Relaxed structures from a DFT study of Mo on Sc's site in ScAl7N8 (Cm)

They can include metastable forms and reference structures, such as a clean host or a free molecule. Learned potentials proposed many of the starting structures, and made any amorphous part.

A periodic cell (Al28MoN32Sc3, charge +3), relaxed in r2SCAN:
64
Lattice="-5.0116 6.3218 5.4805 5.0116 6.3218 -5.4805 -5.0257 6.3218 -5.484" pbc="T T T"
Al 0.045 11.069 -8.161
N -0.627 9.509 -7.446
Al -2.507 9.493 -7.337
Al -2.46 12.643 -7.299
N -0.536 12.643 -7.296
Mo -5.009 6.321 -5.479
Al 0.019 6.321 -5.464
N 1.97 6.322 -5.465
Al -4.955 9.53 -5.507
N -3.03 9.484 -5.473
Sc -0.022 9.496 -5.49
N 2.068 9.466 -5.476
N -2.975 12.643 -5.485
Al -4.954 15.757 -5.507
N -3.029 15.803 -5.473
N -5.555 7.863 -4.579
N -5.555 17.424 -4.58
N -0.609 7.802 -4.513
Al 2.471 7.905 -4.543
Al -2.461 7.955 -4.501
N -5.602 10.93 -4.491
Al -2.472 11.097 -4.534
N -0.586 11.169 -4.463
Al -2.473 14.19 -4.534
N -5.601 14.356 -4.491
N -3.084 4.73 -2.727
Al 0.028 4.775 -2.741
N 1.948 4.757 -2.741
Al -4.966 7.895 -2.679
N -3.084 7.913 -2.727
Al 0.028 7.867 -2.741
N 1.948 7.885 -2.741
Al -4.982 11.031 -2.736
Al 0.058 11.018 -2.745
N -3.063 11.059 -2.715
N -3.063 14.228 -2.715
Al -4.982 14.256 -2.737
N -5.64 9.456 -1.965
N -0.615 6.321 -1.932
Al -7.519 9.471 -1.857
Al -7.443 12.643 -1.912
Al -2.44 3.157 -1.821
N -0.523 3.169 -1.827
Al -2.492 6.321 -1.834
Al -2.44 9.486 -1.821
N -0.523 9.474 -1.828
N -5.554 12.643 -1.823
Al -2.588 12.643 -1.828
N -0.566 12.643 -1.77
Al -4.965 6.321 0.044
N -3.012 6.321 0.02
Sc -0.023 6.321 0.015
Sc -5.035 9.469 -0.01
N -2.945 9.499 0.004
N -8.143 12.643 -0.006
Al -2.459 4.717 0.938
Al -2.458 7.926 0.938
Al -2.541 11.059 0.937
N -5.598 7.795 1.017
Al -7.473 11.011 0.978
N -5.621 11.162 0.968
Al -4.953 7.946 2.735
N -3.072 4.752 2.762
N -3.072 7.891 2.762

A periodic cell (Al28MoN32Sc3, charge +1, atomic moments summing to 1.8 μB), relaxed in r2SCAN:
64
Lattice="-5.0116 6.3218 5.4805 5.0116 6.3218 -5.4805 -5.0257 6.3218 -5.484" pbc="T T T"
Al 0.045 11.052 -8.193
N -0.631 9.496 -7.432
Al -2.512 9.486 -7.33
Al -2.449 12.644 -7.309
N -0.527 12.643 -7.307
N -3.076 6.321 -5.479
Al 0.043 6.321 -5.457
N 2.026 6.321 -5.465
Al -4.96 9.503 -5.476
N -3.023 9.484 -5.47
Sc -0.023 9.485 -5.484
N 2.06 9.478 -5.48
N -2.956 12.643 -5.486
Al -4.96 15.782 -5.477
N -3.023 15.803 -5.47
N -0.6 7.799 -4.506
Al -2.487 7.887 -4.538
Al 2.532 7.927 -4.532
N -5.576 7.968 -4.517
N -5.602 10.955 -4.495
Al -2.468 11.083 -4.536
N -0.585 11.162 -4.481
Al -2.468 14.204 -4.536
N -5.602 14.331 -4.495
N -5.576 17.316 -4.516
N -3.072 4.727 -2.724
Al 0.024 4.766 -2.74
N 1.938 4.755 -2.73
Al -4.966 7.913 -2.713
N -3.072 7.915 -2.725
Al 0.024 7.878 -2.74
N 1.939 7.888 -2.731
Al -4.993 11.042 -2.734
N -3.079 11.052 -2.723
Al 0.054 11.056 -2.741
Al -4.993 14.245 -2.734
N -3.079 14.235 -2.723
N -5.643 9.469 -1.952
N -0.619 6.322 -1.933
Al -2.535 12.644 -1.854
N -0.604 12.643 -1.904
Al -2.437 3.159 -1.825
N -0.518 3.161 -1.825
Al -2.5 6.321 -1.84
Al -7.524 9.478 -1.85
Al -2.437 9.484 -1.826
N -0.518 9.483 -1.825
Al -7.476 12.643 -1.826
N -5.552 12.643 -1.814
Al -4.974 6.322 0.031
N -3.022 6.322 0.016
Sc -0.004 6.322 0.005
Sc -5.035 9.48 -0.005
N -2.952 9.487 0
Mo -0.119 12.641 -0.006
Al -2.459 4.725 0.941
Al -2.459 7.918 0.942
Al -2.48 11.037 0.949
Al -7.499 11.078 0.943
N -5.597 7.803 1
N -5.612 11.166 0.975
Al -4.958 7.909 2.74
N -3.064 4.754 2.758
N -3.065 7.889 2.758

A periodic cell (Al28MoN32Sc3, charge -1), relaxed in r2SCAN:
64
Lattice="-5.0116 6.3218 5.4805 5.0116 6.3218 -5.4805 -5.0257 6.3218 -5.484" pbc="T T T"
Al 0.078 11.035 -8.197
N -0.61 9.482 -7.411
Al -2.489 9.496 -7.337
Al -2.417 12.643 -7.333
N -0.497 12.643 -7.309
N -3.116 6.321 -5.471
Al 0.03 6.321 -5.459
Mo 4.562 6.325 -5.476
Al -4.928 9.504 -5.465
N -2.996 9.504 -5.48
Sc -0.004 9.456 -5.47
N 2.075 9.471 -5.479
Sc -4.988 12.643 -5.49
N -2.913 12.643 -5.491
Al -4.929 15.783 -5.464
N -2.997 15.782 -5.48
Al -2.534 7.859 -4.554
N -0.627 7.791 -4.494
Al 2.623 7.895 -4.548
N -5.583 10.982 -4.502
Al -2.436 11.081 -4.533
N -0.555 11.15 -4.495
Al -2.436 14.206 -4.533
N -5.583 14.303 -4.502
N -5.54 17.199 -4.45
N -5.539 8.09 -4.45
N -3.042 4.724 -2.701
Al 0.036 4.764 -2.748
N 1.949 4.761 -2.739
Al -4.933 7.929 -2.717
N -3.041 7.92 -2.701
Al 0.036 7.879 -2.748
N 1.949 7.883 -2.74
Al -4.987 11.051 -2.732
N -3.076 11.05 -2.73
Al 0.079 11.074 -2.736
Al -4.987 14.237 -2.732
N -3.076 14.235 -2.73
N -0.611 12.643 -2.024
N -0.603 6.321 -1.934
Al -7.5 9.469 -1.856
N -5.621 9.483 -1.932
Al -2.415 3.145 -1.816
N -0.495 3.159 -1.826
Al -2.481 6.322 -1.835
Al -2.414 9.498 -1.815
N -0.495 9.484 -1.826
Al -7.518 12.642 -1.784
N -5.574 12.643 -1.818
Al -2.481 12.643 -1.845
Al -4.958 6.321 0.03
N -3.01 6.322 0.019
Sc -5.017 9.508 0.01
N -2.938 9.494 0.002
N -3.06 12.643 -0.006
Al -2.439 4.718 0.937
Al -2.439 7.926 0.938
Al -7.545 11.105 0.926
Al -2.389 11.069 0.933
N -5.567 7.814 0.985
N -5.639 11.173 0.987
N -3.04 4.74 2.748
Al -4.933 7.891 2.745
N -3.04 7.901 2.75

A periodic cell (Al28MoN32Sc3, charge -1, atomic moments summing to 1.5 μB), relaxed in r2SCAN:
64
Lattice="-5.0116 6.3218 5.4805 5.0116 6.3218 -5.4805 -5.0257 6.3218 -5.484" pbc="T T T"
Al 0.063 11.06 -8.177
N -0.618 9.485 -7.4
Al -2.497 9.488 -7.321
Al -2.425 12.643 -7.303
N -0.511 12.643 -7.266
Al 0.043 6.321 -5.455
Al -4.955 9.424 -5.451
N -3.014 9.482 -5.468
Sc 0.004 9.45 -5.471
N 2.085 9.465 -5.477
Sc -5.004 12.643 -5.472
N -2.929 12.644 -5.474
N -3.014 15.805 -5.469
Al -4.956 15.864 -5.451
N -0.605 7.787 -4.485
Al -2.517 7.858 -4.547
Al 2.617 7.91 -4.53
N -5.585 10.952 -4.509
Al -2.448 11.066 -4.541
N -0.562 11.13 -4.501
Al -2.448 14.221 -4.54
N -5.585 14.335 -4.509
N -5.56 8 -4.407
N -5.561 17.286 -4.405
N -3.05 4.73 -2.699
Al 0.035 4.768 -2.731
N 1.946 4.761 -2.722
Al -4.949 7.905 -2.698
N -3.049 7.913 -2.699
Al 0.035 7.874 -2.731
N 1.946 7.882 -2.721
Al -4.996 11.031 -2.743
N -3.09 11.034 -2.74
Al 0.076 11.049 -2.735
Al -4.996 14.256 -2.743
N -3.091 14.253 -2.74
N -0.676 12.644 -2.142
N -0.606 6.321 -1.919
N -5.628 9.48 -1.921
Al -2.544 12.643 -1.893
Al -2.418 3.154 -1.819
N -0.507 3.172 -1.825
Al -2.485 6.321 -1.829
Al -7.507 9.477 -1.841
Al -2.418 9.489 -1.819
N -0.506 9.47 -1.825
Al -7.488 12.643 -1.798
N -5.537 12.644 -1.824
Mo -0.266 12.642 -0.228
N -3.009 6.322 0.027
Sc -5.008 9.515 0.008
N -2.927 9.5 0.004
N -8.038 12.643 -0.006
N -2.987 12.643 -0.002
Al -4.967 6.321 0.052
Al -2.436 4.716 0.935
Al -2.436 7.927 0.936
Al -7.528 11.107 0.933
N -5.574 7.835 0.979
Al -2.395 11.054 0.95
N -5.616 11.177 0.996
N -3.037 4.743 2.742
Al -4.936 7.916 2.743
N -3.037 7.899 2.743

A periodic cell (Al28MoN32Sc3, charge -3), relaxed in r2SCAN:
64
Lattice="-5.0116 6.3218 5.4805 5.0116 6.3218 -5.4805 -5.0257 6.3218 -5.484" pbc="T T T"
Al 0.024 11.126 -8.304
N -0.63 9.52 -7.447
Al -2.507 9.506 -7.335
Al -2.447 12.645 -7.282
Al -2.505 15.784 -7.334
N -0.53 12.645 -7.247
Mo -4.293 6.321 -5.471
Al -0.25 6.322 -5.458
N 1.752 6.323 -5.458
Al -4.972 9.314 -5.455
N -2.991 9.548 -5.461
Sc -0.057 9.522 -5.474
N 2.009 9.453 -5.475
Sc -5.042 12.644 -5.456
N -2.964 12.646 -5.454
N -2.993 15.744 -5.461
Al -4.974 15.971 -5.454
Al 2.485 7.842 -4.557
N -5.72 7.894 -4.516
Al -2.505 7.946 -4.488
N -5.596 10.905 -4.54
Al -2.456 11.105 -4.498
Al -2.456 14.186 -4.498
N -5.597 14.383 -4.539
N -5.719 17.393 -4.516
N -0.599 7.888 -4.431
N -0.575 11.185 -4.416
Al -4.987 7.841 -2.825
Al -5 11.012 -2.769
Al -5 14.277 -2.768
Al 0.019 4.736 -2.695
N 1.913 4.777 -2.696
Al 0.019 7.909 -2.695
N 1.913 7.87 -2.696
N -3.103 11.049 -2.714
N -3.103 14.241 -2.714
N -3.067 4.694 -2.646
N -3.067 7.953 -2.644
Al 0.031 11.148 -2.592
N -5.64 9.447 -1.966
N -5.546 12.644 -1.957
N -0.63 6.323 -1.915
Al -7.471 12.645 -1.943
Al -2.446 3.13 -1.787
N -0.534 3.147 -1.796
Al -2.513 6.323 -1.831
Al -2.444 9.517 -1.787
N -0.532 9.499 -1.796
Al -2.57 12.645 -1.755
N -0.733 12.644 -1.812
N -7.403 12.644 -0.052
N -3.005 6.322 0.036
Sc -5.066 9.446 0.006
N -3.001 9.515 0.005
Al -4.966 6.324 0.079
Al -2.453 4.673 0.918
Al -2.454 7.972 0.918
Al -2.527 11.126 0.924
Al -7.515 11.023 0.993
N -5.611 11.078 1.05
N -5.586 7.784 1.065
N -3.057 4.711 2.703
N -3.056 7.935 2.702
Al -4.98 7.82 2.891

A periodic cell (Al28MoN32Sc3, charge -3, atomic moments summing to 1.4 μB), relaxed in r2SCAN:
64
Lattice="-5.0116 6.3218 5.4805 5.0116 6.3218 -5.4805 -5.0257 6.3218 -5.484" pbc="T T T"
Al 0.027 11.123 -8.275
N -0.625 9.514 -7.443
Al -2.506 9.498 -7.327
Al -2.45 12.645 -7.274
N -0.533 12.645 -7.232
Mo -4.454 6.322 -5.459
Al -0.265 6.323 -5.47
N 1.756 6.323 -5.467
Al -4.964 9.287 -5.455
N -2.986 9.531 -5.459
Sc -0.059 9.502 -5.47
N 2.012 9.453 -5.47
N -2.986 15.76 -5.459
Al -4.965 16 -5.453
Sc -5.04 12.643 -5.444
N -2.961 12.645 -5.445
Al 2.46 7.839 -4.541
N -5.746 7.885 -4.475
Al -2.528 7.891 -4.516
N -5.585 10.888 -4.544
Al -2.449 11.094 -4.503
Al -2.448 14.197 -4.502
N -5.585 14.399 -4.544
N -5.745 17.403 -4.474
N -0.607 7.876 -4.424
N -0.566 11.174 -4.431
Al -4.985 7.844 -2.795
Al -4.98 11.007 -2.779
Al -4.98 14.282 -2.778
Al 0.011 4.741 -2.688
N 1.904 4.773 -2.682
Al 0.01 7.904 -2.688
N 1.904 7.874 -2.682
N -3.085 11.042 -2.716
N -3.085 14.247 -2.715
N -3.063 4.703 -2.647
N -3.063 7.944 -2.647
Al 0.036 11.13 -2.617
N -5.636 9.453 -1.963
N -5.51 12.644 -1.988
N -0.631 6.323 -1.899
Al -7.427 12.646 -1.947
N -0.712 12.645 -1.877
Al -2.439 3.136 -1.788
N -0.533 3.146 -1.795
Al -2.512 6.323 -1.822
Al -7.517 9.47 -1.847
Al -2.438 9.51 -1.788
N -0.532 9.5 -1.795
Al -2.557 12.645 -1.767
N -7.405 12.644 -0.122
N -2.997 6.323 0.044
Sc -5.069 9.465 0.011
N -2.997 9.514 0.01
Al -4.961 6.323 0.081
Al -2.443 4.671 0.923
Al -2.442 7.974 0.922
Al -2.55 11.129 0.939
Al -7.538 11.077 0.965
N -5.577 7.794 1.05
N -5.617 11.091 1.056
N -3.05 4.724 2.711
N -3.049 7.923 2.709
Al -4.974 7.838 2.865

A periodic cell (Al28MoN32Sc3, charge -3, atomic moments summing to 2.9 μB), relaxed in r2SCAN:
64
Lattice="-5.0116 6.3218 5.4805 5.0116 6.3218 -5.4805 -5.0257 6.3218 -5.484" pbc="T T T"
Al 0.006 11.109 -8.259
N -0.623 9.509 -7.427
Al -2.499 9.498 -7.323
Al -2.449 12.645 -7.269
N -0.533 12.645 -7.224
Al -0.227 6.322 -5.46
N 1.779 6.323 -5.456
Al -4.949 9.265 -5.47
N -2.961 9.535 -5.454
Sc -0.053 9.515 -5.46
N 2.013 9.465 -5.483
Sc -5.035 12.643 -5.456
N -2.965 15.758 -5.453
Al -4.953 16.018 -5.47
N -2.953 12.646 -5.441
Al -2.495 7.903 -4.541
Al 2.465 7.854 -4.536
N -5.572 10.893 -4.549
Al -2.441 11.099 -4.494
Al -2.441 14.192 -4.494
N -5.572 14.393 -4.549
N -5.752 7.925 -4.444
N -0.58 7.873 -4.435
N -0.557 11.18 -4.408
N -5.747 17.364 -4.445
Al -5.006 7.858 -2.779
Al -4.996 11.009 -2.776
Al -4.996 14.279 -2.775
N -3.082 4.719 -2.698
Al 0.014 4.745 -2.692
N 1.907 4.771 -2.676
N -3.082 7.927 -2.699
Al 0.013 7.9 -2.693
N 1.905 7.875 -2.675
N -3.102 11.041 -2.715
N -3.102 14.249 -2.715
Al 0.053 11.122 -2.589
N -5.524 12.645 -1.951
N -0.639 6.323 -1.913
N -5.635 9.458 -1.946
Al -7.451 12.644 -1.897
N -0.761 12.646 -1.89
Al -2.452 3.149 -1.806
N -0.549 3.167 -1.806
Al -2.517 6.323 -1.842
Al -7.511 9.47 -1.842
Al -2.451 9.498 -1.807
N -0.548 9.479 -1.807
Al -2.595 12.645 -1.772
Mo -9.564 12.648 -0.108
N -2.994 6.323 0.029
Sc -5.061 9.452 0.02
N -2.995 9.503 -0.003
N -7.453 12.641 -0.044
Al -4.955 6.323 0.097
Al -2.427 4.676 0.917
Al -2.427 7.969 0.917
Al -7.501 11.063 0.943
Al -2.543 11.114 0.944
N -5.589 11.093 1.046
N -5.568 7.789 1.072
N -3.031 4.722 2.708
N -3.03 7.923 2.708
Al -4.958 7.847 2.892

A periodic cell (Al28MoN32Sc3, charge -2, atomic moments summing to 0.8 μB), relaxed in r2SCAN:
64
Lattice="-5.0116 6.3218 5.4805 5.0116 6.3218 -5.4805 -5.0257 6.3218 -5.484" pbc="T T T"
Al -0.004 11.092 -8.252
N -0.637 9.501 -7.431
Al -2.518 9.497 -7.326
Al -2.456 12.645 -7.28
Al -2.518 15.793 -7.326
N -0.535 12.645 -7.245
Mo -4.39 6.324 -5.465
Al -0.193 6.323 -5.46
N 1.791 6.323 -5.462
N -3.008 9.537 -5.462
Sc -0.043 9.509 -5.467
N 2.024 9.46 -5.473
Sc -5.05 12.644 -5.453
N -2.972 12.645 -5.455
N -3.008 15.753 -5.462
Al -4.984 9.323 -5.447
Al -4.985 15.966 -5.446
Al 2.488 7.844 -4.547
N -5.706 7.872 -4.487
Al -2.501 7.942 -4.524
N -5.597 10.904 -4.524
Al -2.462 11.1 -4.508
Al -2.462 14.189 -4.507
N -5.596 14.384 -4.524
N -5.706 17.417 -4.488
N -0.603 7.868 -4.442
N -0.579 11.178 -4.429
Al -5.016 7.876 -2.771
Al -4.975 11.014 -2.766
Al -4.975 14.276 -2.765
N -3.09 4.717 -2.682
Al 0.017 4.745 -2.698
N 1.912 4.769 -2.696
N -3.09 7.929 -2.682
Al 0.016 7.9 -2.698
N 1.912 7.877 -2.696
N -3.079 11.047 -2.711
N -3.079 14.242 -2.711
Al 0.02 11.119 -2.627
Al -7.394 12.645 -1.965
N -0.637 6.323 -1.913
N -5.648 9.467 -1.95
N -5.506 12.645 -1.943
Al -2.447 3.148 -1.798
N -0.537 3.155 -1.798
Al -2.518 6.323 -1.831
Al -2.446 9.498 -1.798
N -0.537 9.491 -1.798
Al -2.535 12.645 -1.76
N -0.669 12.644 -1.814
N -7.474 12.645 -0.1
N -3.007 6.323 0.037
Sc -5.055 9.458 0.014
N -2.987 9.508 0.007
Al -4.969 6.323 0.076
Al -2.453 4.682 0.929
Al -2.453 7.964 0.929
Al -2.523 11.123 0.933
Al -7.513 11.026 0.957
N -5.615 11.099 1.039
N -5.59 7.789 1.052
N -3.066 4.737 2.726
N -3.065 7.909 2.725
Al -4.992 7.849 2.855

A periodic cell (Al28MoN32Sc3, charge -2, atomic moments summing to 2.4 μB), relaxed in r2SCAN:
64
Lattice="-5.0116 6.3218 5.4805 5.0116 6.3218 -5.4805 -5.0257 6.3218 -5.484" pbc="T T T"
Al 0.011 11.1 -8.247
N -0.625 9.505 -7.416
Al -2.503 9.498 -7.324
Al -2.453 12.646 -7.275
N -0.538 12.646 -7.239
Al -0.149 6.319 -5.458
N 1.831 6.321 -5.458
Al -4.979 9.358 -5.46
N -3.001 9.508 -5.453
Sc -0.035 9.508 -5.464
N 2.03 9.472 -5.474
Sc -5.04 12.647 -5.461
Al -4.977 15.951 -5.462
N -2.962 12.644 -5.448
N -2.997 15.779 -5.449
N -5.708 7.929 -4.488
Al -2.471 7.9 -4.524
Al 2.488 7.866 -4.54
N -5.592 10.922 -4.524
Al -2.456 11.088 -4.505
Al -2.454 14.2 -4.502
N -5.585 14.372 -4.529
N -5.712 17.335 -4.451
N -0.576 7.854 -4.45
N -0.573 11.171 -4.431
Al -5.005 7.861 -2.779
Al -4.99 11.017 -2.759
Al -4.989 14.277 -2.76
N -3.077 4.719 -2.699
Al 0.021 4.749 -2.701
N 1.914 4.77 -2.685
N -3.085 7.924 -2.703
Al 0.018 7.893 -2.701
N 1.914 7.881 -2.689
N -3.094 11.038 -2.715
N -3.094 14.251 -2.712
Al 0.025 11.11 -2.628
N -5.642 9.458 -1.953
N -0.638 6.322 -1.917
N -5.514 12.646 -1.918
Al -7.424 12.657 -1.89
N -0.721 12.651 -1.898
Al -2.445 3.155 -1.805
N -0.536 3.164 -1.805
Al -2.519 6.322 -1.837
Al -7.521 9.479 -1.837
Al -2.448 9.488 -1.81
N -0.543 9.476 -1.812
Al -2.564 12.646 -1.788
N -3.007 6.326 0.032
Sc -5.045 9.454 0.005
N -2.98 9.498 -0.003
Mo -9.64 12.647 -0.035
N -7.557 12.63 -0.039
Al -4.969 6.325 0.08
Al -2.45 4.697 0.937
Al -2.442 7.958 0.932
Al -2.516 11.098 0.945
N -5.582 7.799 1.047
Al -7.475 11.056 0.962
N -5.58 11.103 1.03
N -3.06 4.749 2.74
N -3.044 7.915 2.73
Al -4.97 7.855 2.849

A periodic cell (Al28MoN32Sc3, charge -2, atomic moments summing to 3.7 μB), relaxed in r2SCAN:
64
Lattice="-5.0116 6.3218 5.4805 5.0116 6.3218 -5.4805 -5.0257 6.3218 -5.484" pbc="T T T"
Al 0.019 11.095 -8.256
N -0.63 9.503 -7.424
Al -2.508 9.489 -7.319
Al -2.445 12.645 -7.281
N -0.534 12.645 -7.251
Mo -4.689 6.324 -5.479
Al -0.117 6.323 -5.454
N 1.85 6.323 -5.455
Al -4.98 9.385 -5.461
N -3.005 9.503 -5.45
Sc -0.031 9.51 -5.472
N 2.03 9.48 -5.48
Sc -5.031 12.644 -5.468
N -2.954 12.644 -5.453
N -3.005 15.786 -5.45
Al -4.98 15.904 -5.46
Al -2.461 7.898 -4.523
N -0.564 7.855 -4.454
Al 2.496 7.881 -4.541
N -5.71 8 -4.465
N -5.594 10.939 -4.521
Al -2.456 11.087 -4.504
Al -2.456 14.202 -4.504
N -5.594 14.35 -4.521
N -5.709 17.29 -4.465
N -0.574 11.167 -4.439
Al -4.993 7.873 -2.776
Al -4.995 11.023 -2.754
Al -4.995 14.267 -2.753
N -3.072 4.72 -2.703
Al 0.027 4.751 -2.706
N 1.923 4.765 -2.691
N -3.072 7.926 -2.703
Al 0.027 7.894 -2.705
N 1.923 7.881 -2.691
N -3.099 11.038 -2.715
N -3.099 14.251 -2.715
Al 0.034 11.114 -2.632
N -0.633 6.323 -1.923
N -5.641 9.465 -1.943
Al -7.443 12.645 -1.858
N -5.521 12.645 -1.894
N -0.735 12.645 -1.934
Al -2.447 3.154 -1.808
N -0.538 3.171 -1.811
Al -2.515 6.323 -1.839
Al -7.519 9.479 -1.839
Al -2.447 9.492 -1.808
N -0.538 9.475 -1.81
Al -2.566 12.644 -1.794
N -3.016 6.323 0.027
Sc -5.042 9.458 0.009
N -2.98 9.488 0.001
N -7.576 12.644 -0.016
Al -4.975 6.323 0.073
Al -2.451 4.703 0.935
Al -2.451 7.943 0.936
Al -2.515 11.087 0.939
N -5.585 7.801 1.041
Al -7.471 11.069 0.958
N -5.575 11.112 1.027
N -3.053 4.744 2.738
N -3.053 7.902 2.738
Al -4.978 7.854 2.849

A periodic cell (Al28MoN32Sc3, atomic moments summing to 0.9 μB), relaxed in r2SCAN:
64
Lattice="-5.0116 6.3218 5.4805 5.0116 6.3218 -5.4805 -5.0257 6.3218 -5.484" pbc="T T T"
Al 0.069 11.045 -8.181
N -0.615 9.489 -7.417
Al -2.496 9.489 -7.327
Al -2.429 12.645 -7.314
N -0.509 12.646 -7.311
N -3.073 6.321 -5.476
Al 0.057 6.324 -5.456
N 2.045 6.32 -5.471
Al -4.937 9.493 -5.467
N -3.001 9.496 -5.473
Sc -0.014 9.473 -5.471
N 2.068 9.477 -5.481
Sc -5.006 12.641 -5.484
N -2.932 12.646 -5.485
Al -4.938 15.785 -5.47
N -3.006 15.796 -5.473
N -0.601 7.793 -4.499
Al -2.508 7.868 -4.549
Al 2.596 7.926 -4.532
N -5.55 8.025 -4.496
N -5.588 10.966 -4.501
Al -2.446 11.081 -4.536
N -0.565 11.162 -4.485
Al -2.448 14.209 -4.534
N -5.588 14.319 -4.5
N -5.583 17.242 -4.457
N -3.051 4.727 -2.717
Al 0.031 4.766 -2.739
N 1.944 4.757 -2.725
Al -4.943 7.922 -2.735
N -3.05 7.919 -2.715
Al 0.036 7.882 -2.743
N 1.951 7.886 -2.734
Al -4.987 11.046 -2.737
N -3.073 11.05 -2.728
Al 0.073 11.081 -2.732
Al -4.988 14.242 -2.733
N -3.078 14.24 -2.729
N -5.629 9.474 -1.951
N -0.609 12.668 -1.98
N -0.607 6.326 -1.933
Al -7.508 9.478 -1.853
Al -2.503 12.642 -1.868
Al -2.423 3.156 -1.822
N -0.504 3.166 -1.825
Al -2.487 6.325 -1.839
Al -2.421 9.489 -1.823
N -0.5 9.491 -1.822
Al -7.49 12.641 -1.798
N -5.546 12.644 -1.811
Al -4.963 6.325 0.029
N -3.013 6.321 0.015
Sc -5.029 9.492 -0.006
N -2.948 9.48 -0.002
Mo -0.28 12.57 -0.006
Al -2.445 4.724 0.938
Al -2.445 7.915 0.94
Al -7.509 11.1 0.928
N -5.578 7.813 0.99
Al -2.461 11.025 0.953
N -5.606 11.174 0.979
Al -4.937 7.912 2.738
N -3.047 4.751 2.752
N -3.044 7.897 2.753

A periodic cell (Al28MoN32Sc3, atomic moments summing to 2.4 μB), relaxed in r2SCAN:
64
Lattice="-5.0116 6.3218 5.4805 5.0116 6.3218 -5.4805 -5.0257 6.3218 -5.484" pbc="T T T"
Al 0.038 11.055 -8.22
N -0.62 9.486 -7.427
Al -2.501 9.486 -7.333
Al -2.434 12.642 -7.302
N -0.516 12.638 -7.287
Al 0.043 6.319 -5.461
N 2.013 6.326 -5.469
Al -4.96 9.426 -5.496
N -3.009 9.487 -5.472
Sc -0.011 9.482 -5.49
N 2.063 9.477 -5.481
Sc -5.017 12.623 -5.483
N -2.941 12.645 -5.477
Al -4.969 15.803 -5.451
N -3.022 15.795 -5.46
N -0.581 7.802 -4.498
Al -2.469 7.891 -4.546
Al 2.536 7.922 -4.523
N -5.621 8.004 -4.45
N -5.589 10.934 -4.511
Al -2.462 11.075 -4.539
N -0.579 11.155 -4.491
Al -2.444 14.206 -4.528
N -5.589 14.311 -4.507
N -5.562 17.308 -4.496
N -3.071 4.731 -2.72
Al 0.038 4.772 -2.744
N 1.951 4.762 -2.733
Al -4.976 7.908 -2.704
N -3.071 7.913 -2.727
Al 0.033 7.88 -2.733
N 1.939 7.887 -2.715
Al -4.989 11.025 -2.747
N -3.082 11.04 -2.731
Al 0.044 11.055 -2.748
Al -4.985 14.246 -2.744
N -3.077 14.237 -2.723
N -0.647 12.621 -1.98
N -0.617 6.326 -1.936
N -5.641 9.474 -1.929
Al -2.535 12.635 -1.859
Al -2.433 3.165 -1.827
N -0.529 3.193 -1.844
Al -2.497 6.32 -1.841
Al -7.522 9.479 -1.836
Al -2.429 9.483 -1.826
N -0.511 9.481 -1.823
N -5.529 12.638 -1.83
Al -7.452 12.653 -1.832
Mo 0.02 0.134 -0.084
Al -4.97 6.326 0.043
N -3.013 6.319 0.018
Sc -5.005 9.48 0.013
N -2.927 9.489 -0.001
N -7.966 12.629 0.003
Al -2.444 4.718 0.941
Al -2.445 7.918 0.939
Al -2.42 11.053 0.943
N -5.57 7.813 1.018
Al -7.482 11.064 0.951
N -5.596 11.165 0.978
N -3.043 7.894 2.744
N -3.064 4.754 2.759
Al -4.951 7.889 2.811

A periodic cell (Al28MoN32Sc3, charge +2, atomic moments summing to 0.9 μB), relaxed in r2SCAN:
64
Lattice="-5.0116 6.3218 5.4805 5.0116 6.3218 -5.4805 -5.0257 6.3218 -5.484" pbc="T T T"
Al 0.04 11.059 -8.188
N -0.628 9.502 -7.449
Al -2.509 9.487 -7.342
Al -2.455 12.643 -7.31
N -0.532 12.643 -7.316
N -3.096 6.321 -5.474
Al 0.034 6.322 -5.468
N 1.996 6.321 -5.467
Mo 4.981 6.32 -5.455
Al -4.951 9.528 -5.51
N -3.02 9.484 -5.479
Sc -0.022 9.494 -5.494
N 2.068 9.472 -5.482
N -2.964 12.642 -5.492
Al -4.951 15.757 -5.51
N -3.02 15.802 -5.479
N -5.553 7.932 -4.584
N -5.55 17.353 -4.583
N -0.603 7.802 -4.52
Al -2.469 7.92 -4.519
Al 2.502 7.915 -4.545
N -5.601 10.946 -4.501
Al -2.468 11.089 -4.539
N -0.584 11.168 -4.474
Al -2.468 14.196 -4.54
N -5.601 14.34 -4.501
Al 0.028 4.769 -2.752
Al 0.028 7.873 -2.752
N -3.083 4.727 -2.731
N 1.948 4.756 -2.744
Al -4.972 7.905 -2.707
N -3.084 7.915 -2.731
N 1.947 7.886 -2.744
Al -4.986 11.039 -2.743
N -3.073 11.055 -2.725
Al 0.053 11.051 -2.739
Al -4.986 14.246 -2.743
N -3.073 14.232 -2.725
N -5.641 9.462 -1.969
N -0.617 6.321 -1.944
Al -7.521 9.476 -1.861
Al -7.461 12.643 -1.862
Al -2.438 3.157 -1.83
N -0.518 3.166 -1.84
Al -2.498 6.321 -1.844
Al -2.439 9.486 -1.83
N -0.519 9.477 -1.84
N -5.552 12.642 -1.823
Al -2.557 12.643 -1.844
N -0.605 12.644 -1.82
Al -4.97 6.321 0.03
N -3.018 6.321 0.011
Sc -0.013 6.321 0
Sc -5.034 9.47 -0.014
N -2.945 9.493 -0.002
Al -2.458 4.723 0.937
Al -2.459 7.92 0.937
Al -2.511 11.049 0.935
N -5.595 7.796 1.006
Al -7.48 11.045 0.962
N -5.614 11.162 0.961
Al -4.959 7.912 2.741
N -3.069 4.756 2.758
N -3.069 7.886 2.758
